Relaxed surfaces of CuSc31Se32S16 (C2/m)

Miller indices refer to the conventional cell with roughly a = 13.1 Å, b = 22.8 Å, c = 13.0 Å, beta = 107.7°. A slab's termination, or an adsorbate's site, needn't be the most stable one. Unless it was free, the lattice is the bulk crystal's, which may come from another functional.

A (010) slab (1 Cu, 16 S, 31 Sc and 32 Se atoms), relaxed in r2SCAN with the first 24 atoms held:
80
Lattice="13.0113 0 0 -3.9708 12.4533 0 0 0 24.403" pbc="T T F"
Sc 0 0 11.193
Sc 6.506 0 11.213
Se 4.342 1.588 11.221
Se 10.857 1.587 11.218
Se 6.656 4.629 11.235
Sc -1.985 6.227 11.212
Sc 4.52 6.227 11.199
Se 2.384 7.824 11.235
Se -1.816 10.867 11.218
Se 4.699 10.865 11.221
Se 0.15 4.598 11.251
Se 8.891 7.856 11.251
Se 7.625 1.532 13.178
Sc 5.478 3.105 13.209
Sc 11.917 3.09 13.249
Se 3.338 4.708 13.179
Se 9.835 4.755 13.169
Se -0.795 7.698 13.169
Se 5.703 7.746 13.179
Sc 3.563 9.348 13.209
Sc -2.877 9.364 13.249
Se 1.415 10.922 13.178
Se 1.038 1.376 13.357
Se 8.002 11.078 13.357
Se 4.449 1.499 7.399
Se 10.958 1.496 7.397
Se 0.073 4.726 7.414
Se 6.584 4.735 7.414
Se 2.457 7.718 7.414
Se 8.968 7.727 7.414
Se -1.918 10.957 7.397
Se 4.592 10.954 7.399
Sc 6.506 0 7.745
Sc 4.52 6.227 7.747
Sc 0 0 7.751
Sc -1.985 6.227 7.752
Sc 9.754 0.004 9.274
Sc 5.512 3.114 9.279
Sc 12.011 3.115 9.287
Sc 1.266 6.216 9.3
Sc 7.774 6.238 9.3
Sc -2.971 9.338 9.287
Sc 3.528 9.34 9.279
Sc -0.714 12.45 9.274
S 1.08 1.466 9.383
S 7.583 1.467 9.368
S 3.439 4.758 9.37
S 9.94 4.764 9.373
S -0.899 7.689 9.373
S 5.602 7.695 9.37
S 1.457 10.986 9.368
S 7.96 10.987 9.383
S 4.406 1.635 15.038
S 10.738 1.694 14.981
S -1.698 10.76 14.981
S 4.635 10.819 15.038
Cu 0 0 15.09
Sc 6.506 0 15.134
Sc 2.23 3.1 15.127
Sc 8.716 3.172 15.137
S 0.035 4.511 15.078
S 6.537 4.592 15.051
Sc 4.52 6.227 15.138
S 2.504 7.861 15.051
S 9.005 7.942 15.078
Sc 0.325 9.282 15.137
Sc 6.81 9.353 15.127
Sc -1.985 6.227 15.161
Sc 11.904 2.984 16.619
Sc -2.863 9.469 16.619
Sc 5.469 3.102 16.668
Sc 3.571 9.351 16.668
Se 0.997 1.403 16.824
Se 8.044 11.051 16.824
Se 7.528 1.633 17.019
Se 3.394 4.59 17.015
Se 9.954 4.618 17.031
Se -0.914 7.836 17.031
Se 5.646 7.864 17.015
Se 1.512 10.821 17.019

A (100) slab (2 Cu, 32 S, 62 Sc and 64 Se atoms), relaxed in r2SCAN with the first 96 atoms held:
160
Lattice="13.0113 0 0 0 22.8423 0 0 0 30.5164" pbc="T T F"
Sc 4.52 0 12.145
Sc 11.026 0 12.145
Sc 11.026 3.849 12.145
Sc 4.52 3.862 12.145
Sc 1.27 5.69 12.131
Sc 4.52 7.573 12.145
Sc 11.026 7.553 12.145
Sc 4.52 11.421 12.145
Cu 11.026 11.421 12.145
Sc 4.52 15.269 12.145
Sc 11.026 15.289 12.145
Sc 1.27 17.153 12.131
Sc 4.52 18.98 12.145
Sc 11.026 18.993 12.145
Sc 7.771 5.69 12.159
Sc 7.771 17.153 12.159
Se 12.064 9.717 13.52
Se 12.064 13.125 13.52
Se 12.217 1.892 13.617
S 5.582 5.71 13.56
S 12.094 5.718 13.555
S 5.582 17.132 13.56
S 12.094 17.124 13.555
Se 12.217 20.951 13.617
Se 5.703 1.882 13.664
Se 2.384 3.827 13.743
Se 2.356 7.581 13.733
Se 8.871 7.578 13.732
Se 5.64 9.538 13.677
Se 5.64 13.304 13.677
Se 2.356 15.261 13.733
Se 8.871 15.264 13.732
Se 2.384 19.016 13.743
Se 5.703 20.961 13.664
S 2.521 0 13.831
Se 8.891 3.81 13.774
S 2.436 11.421 13.837
Se 8.891 19.032 13.774
S 9.004 0 13.872
S 8.791 11.421 13.937
Sc 0.324 0 15.202
Sc 6.798 0 15.249
Sc 9.932 9.609 15.235
Sc 9.932 13.234 15.235
Sc 10.135 1.812 15.282
Sc 3.563 1.852 15.266
Sc 3.528 5.711 15.258
Sc 10.033 5.711 15.258
Sc 3.492 9.569 15.25
Sc 0.257 11.421 15.267
Sc 6.731 11.421 15.314
Sc 3.492 13.274 15.25
Sc 3.528 17.132 15.258
Sc 10.033 17.132 15.258
Sc 3.563 20.99 15.266
Sc 10.135 21.03 15.282
S 11.275 0 16.58
S 11.063 11.421 16.645
S 4.619 0 16.679
Se 11.176 7.611 16.743
S 4.534 11.421 16.685
Se 11.176 15.231 16.743
Se 1.415 1.883 16.84
Se 4.699 3.84 16.784
Se 11.195 3.843 16.785
Se 4.671 7.594 16.774
Se 4.671 15.248 16.774
Se 4.699 19.002 16.784
Se 11.195 18.999 16.785
Se 1.415 20.959 16.84
Se 1.353 9.539 16.853
Se 7.85 9.529 16.9
Se 1.353 13.303 16.853
Se 7.85 13.313 16.9
Se 8.002 1.704 16.996
S 1.473 5.711 16.956
S 7.972 5.703 16.961
S 1.473 17.131 16.956
S 7.972 17.14 16.961
Se 8.002 21.138 16.996
Sc 2.535 0 18.372
Cu 9.04 0 18.372
Sc 2.535 3.848 18.372
Sc 9.04 3.868 18.372
Sc 5.786 5.731 18.385
Sc 12.295 5.731 18.358
Sc 2.535 7.559 18.372
Sc 9.04 7.572 18.372
Sc 2.535 11.421 18.372
Sc 9.04 11.421 18.372
Sc 2.535 15.284 18.372
Sc 9.04 15.27 18.372
Sc 5.786 17.111 18.385
Sc 12.295 17.111 18.358
Sc 2.535 18.994 18.372
Sc 9.04 18.974 18.372
Se 7.604 20.895 7.434
Se 7.643 2.019 7.493
S 11.099 22.717 7.614
S 4.232 22.73 7.667
Sc 8.675 22.774 8.679
Sc 5.658 1.562 8.922
Sc 11.852 1.596 9.146
Sc 5.721 20.906 9.081
Sc 11.883 20.914 9.252
Sc 2.526 22.785 9.332
Sc 5.479 5.785 9.392
Sc 11.906 5.876 9.352
Se 0.095 3.801 10.142
Se 6.64 3.854 10.441
Se 10.99 13.179 10.404
Se 12.925 14.526 10.395
Se 0.049 18.945 10.355
S 0.14 22.781 10.374
Se 3.433 1.97 10.537
Se 0.272 7.535 10.479
Se 6.607 7.681 10.471
Se 6.549 18.952 10.548
S 6.627 22.796 10.474
Se 9.856 1.883 10.616
S 9.902 5.718 10.637
S 3.426 5.762 10.63
Se 3.373 20.897 10.661
Se 9.814 20.985 10.656
Se 10.223 9.674 10.772
Se 6.556 15.042 10.751
S 3.29 17.061 10.815
S 9.893 17.128 10.864
S 3.765 5.64 19.701
S 10.174 5.706 19.652
Se 9.843 21.095 19.744
Se 0.499 3.621 19.766
Se 3.683 9.476 19.855
Se 10.252 9.564 19.86
Se 10.21 13.304 19.901
S 10.164 17.139 19.879
S 3.629 17.183 19.887
Se 0.506 7.531 19.969
S 0.428 11.375 20.043
Se 3.622 13.391 19.979
Se 6.783 18.957 20.037
Se 0.448 19.103 20.045
Se 9.077 1.758 20.112
Se 7.142 3.105 20.121
S 6.915 11.36 20.143
Se 0.415 15.276 20.076
Se 7.006 7.523 20.161
Se 6.961 15.222 20.375
Sc 1.576 17.206 21.125
Sc 4.529 11.364 21.185
Sc 8.16 17.297 21.165
Sc 8.183 9.493 21.265
Sc 1.334 9.485 21.436
Sc 8.214 13.018 21.37
Sc 1.397 12.983 21.594
Sc 11.392 11.353 21.837
S 2.823 11.308 22.849
S 8.968 11.296 22.902
Se 12.423 13.44 23.023
Se 12.462 9.474 23.083

A (10-1) slab (2 Cu, 32 S, 62 Sc and 64 Se atoms), relaxed in r2SCAN with the first 80 atoms held:
160
Lattice="15.3888 0 0 0 22.8423 0 0 0 23.1247" pbc="T T F"
Se 13.414 1.882 10.247
Se 5.753 9.529 10.212
Sc 3.813 11.421 10.238
Se 5.753 13.313 10.212
Se 13.414 20.961 10.247
Sc 3.8 0 10.331
Cu 7.644 0 10.311
Sc 11.488 0 10.291
Sc 15.338 0 10.311
Se 5.921 1.704 10.279
Se 9.367 1.704 10.343
Sc 7.644 3.868 10.311
Sc 15.338 3.862 10.311
S 1.718 5.71 10.339
S 5.875 5.703 10.275
S 9.412 5.703 10.347
S 13.569 5.71 10.283
Sc 7.644 7.572 10.311
Sc 15.338 7.573 10.311
Se 1.847 9.538 10.317
Se 13.441 9.538 10.305
Sc 7.644 11.421 10.311
Sc 15.338 11.421 10.311
Se 1.847 13.304 10.317
Se 13.441 13.304 10.305
Sc 7.644 15.27 10.311
Sc 15.338 15.269 10.311
S 1.718 17.132 10.339
S 5.875 17.14 10.275
S 9.412 17.14 10.347
S 13.569 17.132 10.283
Sc 7.644 18.974 10.311
Sc 15.338 18.98 10.311
Se 5.921 21.138 10.279
Se 9.367 21.138 10.343
Se 1.873 1.882 10.375
Se 9.534 9.529 10.41
Sc 11.475 11.421 10.384
Se 9.534 13.313 10.41
Se 1.873 20.961 10.375
S 3.909 11.421 12.715
S 3.981 0 12.925
S 11.611 0 12.895
S 15.148 0 12.92
Sc 13.375 1.852 12.92
Se 3.835 3.81 12.891
Se 11.48 3.84 12.892
Sc 1.87 5.69 12.934
Sc 5.707 5.711 12.943
Sc 13.402 5.711 12.943
Se 3.79 7.578 12.9
Se 11.504 7.594 12.909
Sc 5.629 9.609 12.875
Sc 5.629 13.234 12.875
Se 11.504 15.248 12.909
Se 3.79 15.264 12.9
Sc 5.707 17.132 12.943
Sc 13.402 17.132 12.943
Sc 1.87 17.153 12.934
Se 3.835 19.032 12.891
Se 11.48 19.002 12.892
Sc 13.375 20.99 12.92
Sc 5.786 1.812 13.012
Se 7.625 3.843 12.987
Se 15.3 3.827 12.978
Sc 9.545 5.731 12.953
Se 7.58 7.611 12.996
Se 15.324 7.581 12.995
Sc 13.429 9.569 12.967
S 7.434 11.421 12.962
S 11.656 11.421 12.967
S 15.193 11.421 12.992
Sc 13.429 13.274 12.967
Se 7.58 15.231 12.996
Se 15.324 15.261 12.995
Sc 9.545 17.111 12.953
Se 7.625 18.999 12.987
Se 15.3 19.016 12.978
Sc 5.786 21.03 13.012
S 7.506 0 13.172
S 8.157 0 6.914
Se 3.727 7.543 7.315
Se 3.727 15.299 7.315
Se 3.749 3.856 7.376
Se 11.425 3.851 7.362
Se 11.433 7.545 7.357
Se 11.433 15.297 7.357
Se 3.749 18.987 7.376
Se 11.425 18.991 7.362
Se 7.666 3.868 7.607
Se 15.379 3.854 7.599
Se 15.357 7.541 7.59
Se 7.693 7.561 7.598
Se 7.693 15.281 7.598
Se 15.357 15.302 7.59
Se 7.666 18.974 7.607
Se 15.379 18.989 7.599
S 0.233 0 7.725
Sc 9.613 1.749 7.669
Sc 1.896 9.61 7.75
S 0.175 11.421 7.721
S 3.597 11.421 7.688
S 7.947 11.421 7.726
Sc 1.896 13.232 7.75
Sc 9.613 21.093 7.669
S 3.655 0 7.819
S 11.395 0 7.839
Sc 1.943 1.815 7.802
Sc 1.949 5.707 7.836
Sc 5.568 5.715 7.809
Sc 9.635 5.699 7.843
Sc 13.253 5.699 7.819
Sc 9.648 9.601 7.831
Sc 9.648 13.242 7.831
Sc 1.949 17.136 7.836
Sc 5.568 17.128 7.809
Sc 9.635 17.144 7.843
Sc 13.253 17.144 7.819
Sc 1.943 21.027 7.802
S 11.355 11.421 7.869
Sc 0.085 0 15.391
Sc 3.696 0 15.429
Sc 11.397 0 15.407
Sc 0.161 11.421 15.43
Sc 7.806 11.421 15.41
Sc 3.734 3.889 15.464
Sc 11.411 3.883 15.467
S 2.028 5.724 15.464
S 5.45 5.718 15.542
S 9.715 5.719 15.47
S 13.136 5.695 15.538
Sc 3.75 7.52 15.459
Sc 11.439 7.515 15.476
Sc 11.444 11.421 15.465
Sc 3.75 15.323 15.459
Sc 11.439 15.327 15.476
S 2.028 17.118 15.464
S 5.45 17.124 15.542
S 9.715 17.123 15.47
S 13.136 17.147 15.538
Sc 3.734 18.953 15.464
Sc 11.411 18.959 15.467
Sc 7.77 0 15.58
Se 13.37 1.842 15.632
Se 13.37 21.001 15.632
Se 5.645 1.861 15.73
Se 13.421 9.57 15.691
Se 5.545 9.718 15.664
Cu 3.82 11.421 15.696
Se 5.545 13.125 15.664
Se 13.421 13.272 15.691
Se 5.645 20.981 15.73
Se 1.905 1.847 15.884
Se 9.627 9.582 15.914
Se 9.627 13.26 15.914
Se 1.905 20.996 15.884
Se 9.638 1.848 15.996
Se 2.134 9.746 15.977
Se 2.134 13.097 15.977
Se 9.638 20.995 15.996

A (131) slab (2 Cu, 32 S, 62 Sc and 64 Se atoms), relaxed in r2SCAN with the first 80 atoms held:
160
Lattice="17.0524 0 0 -6.4331 20.0523 0 0 0 23.4259" pbc="T T F"
S 11.179 0.818 10.314
S 2.614 0.868 10.324
S -0.595 10.887 10.33
Sc 5.072 1.627 10.409
Sc 13.618 1.609 10.383
Sc 10.259 3.234 10.45
Sc 1.739 3.323 10.447
Se 12.824 4.15 10.406
Se 4.312 4.203 10.401
Sc 7.005 4.95 10.448
Se 6.325 7.602 10.44
Sc 0.113 8.32 10.439
Cu 8.639 8.32 10.439
Se 10.954 9.038 10.438
Se 2.68 9.099 10.416
S 7.849 11.072 10.352
Sc 1.856 11.653 10.41
Sc 10.274 11.69 10.43
Sc -1.513 13.317 10.431
Sc 7.019 13.406 10.428
Se 1.042 14.211 10.415
Se 9.589 14.268 10.408
Se 11.395 17.573 10.405
Sc -3.103 18.346 10.439
Sc 5.423 18.346 10.439
Se 8.002 19.116 10.423
Se 7.69 2.373 10.47
Se 16.237 2.429 10.463
Sc 15.423 4.987 10.468
S 9.43 5.568 10.526
S 0.822 5.753 10.548
Se 14.599 7.541 10.461
Se 12.967 12.437 10.477
Se 4.455 12.491 10.472
Sc 3.661 15.032 10.494
Sc 12.207 15.013 10.469
Se 2.843 17.577 10.455
Se -0.55 19.12 10.473
S -2.387 15.773 10.553
S 6.1 15.823 10.564
Se 8.607 8.335 12.862
S -1.585 5.021 13.036
S 6.973 5.022 13.007
Sc 9.433 5.729 13.024
S -4.799 15.057 13.042
Se 5.075 1.723 13.13
Se 13.621 1.661 13.141
Sc 7.65 2.454 13.145
Sc 16.176 2.454 13.145
Se 1.678 3.247 13.149
Sc 0.856 5.784 13.105
Sc 6.05 7.449 13.142
Se 0.082 8.337 13.113
Se 1.889 11.661 13.141
Sc 4.433 12.48 13.145
Sc 12.959 12.48 13.145
Se -1.534 13.266 13.123
Se 6.977 13.3 13.149
S 3.703 15.062 13.052
Sc -2.364 15.809 13.101
Sc 6.143 15.828 13.128
Sc 2.816 17.512 13.147
Sc 11.341 17.5 13.123
Se -3.161 18.364 13.116
Se 5.364 18.385 13.13
Se 10.224 3.186 13.159
Se 3.502 6.575 13.16
Se 12.027 6.597 13.174
Sc 14.578 7.46 13.167
Sc 2.723 9.133 13.162
Sc 11.23 9.151 13.188
S 5.163 9.898 13.238
S 13.665 9.903 13.248
Se 10.4 11.695 13.166
Se 8.784 16.623 13.177
Sc 8.01 19.176 13.184
Sc -0.567 19.231 13.265
S 1.893 19.939 13.283
S 10.45 19.939 13.253
Se 0.259 16.626 13.428
Se 5.317 9.917 7.239
Se 2.089 19.952 7.289
Se 10.626 19.962 7.269
Se 13.807 9.95 7.352
S 9.01 16.798 7.401
S 3.688 6.768 7.501
S 12.188 6.773 7.452
S 0.456 16.791 7.459
Se 10.34 3.316 7.734
Se 6.798 4.966 7.715
Se 15.296 4.973 7.744
Se 0.174 8.34 7.697
Se 7.097 13.449 7.724
Se 12.099 14.98 7.747
Se 5.497 18.335 7.697
Se -3.022 18.369 7.7
S 4.991 1.549 7.806
S 13.529 1.533 7.786
Se 1.81 3.37 7.761
Sc 4.284 4.283 7.846
Sc 12.78 4.285 7.845
Sc 6.058 7.459 7.838
Sc 14.551 7.468 7.841
Sc 2.86 9.128 7.827
S 1.77 11.579 7.805
S 10.255 11.572 7.82
Se -1.427 13.379 7.754
Sc 1.039 14.326 7.85
Sc 9.572 14.335 7.834
Se 3.552 14.986 7.762
Sc 2.822 17.487 7.83
Sc 11.373 17.49 7.791
Sc 8.175 19.146 7.828
Sc 11.047 0.826 7.86
Sc 2.503 0.86 7.876
Sc 11.368 9.128 7.868
Sc -0.709 10.88 7.88
Sc 7.76 10.944 7.95
Sc -0.357 19.15 7.869
Se 8.699 8.324 7.96
Cu 0.536 15.875 15.581
Sc 13.401 1.617 15.736
Sc 4.89 1.728 15.73
Sc 12.018 6.444 15.733
Sc 3.498 6.505 15.738
Sc 5.308 9.913 15.686
Sc 13.782 9.903 15.704
Sc 8.813 16.524 15.742
Sc 1.926 19.929 15.737
Sc 10.588 19.964 15.708
Sc 10.206 3.283 15.761
Sc 1.688 3.355 15.777
Se 9.498 5.824 15.762
Se 0.968 5.86 15.819
Se 6.007 7.407 15.794
Se 14.476 7.395 15.841
S 2.825 9.188 15.786
S 11.289 9.223 15.77
Sc 1.744 11.585 15.758
Sc 10.235 11.692 15.756
Sc -1.419 13.222 15.759
Sc 7.037 13.35 15.758
Se -1.857 15.808 15.785
Se 2.518 17.252 15.788
Se 11.293 17.444 15.813
S 8.095 19.244 15.788
S -0.553 19.474 15.779
Se 16.075 2.441 15.875
Se 7.588 2.476 15.881
Se 4.388 12.441 15.875
Se 12.935 12.465 15.898
Se 6.295 15.848 15.86
S 9.404 14.045 16.141
S 12.57 3.97 16.176
S 4.041 4.078 16.205
Se -0.731 10.728 16.196
Se 10.928 0.772 16.263
Se 2.422 0.895 16.307
Se 7.795 10.866 16.28
S 0.874 13.808 16.496
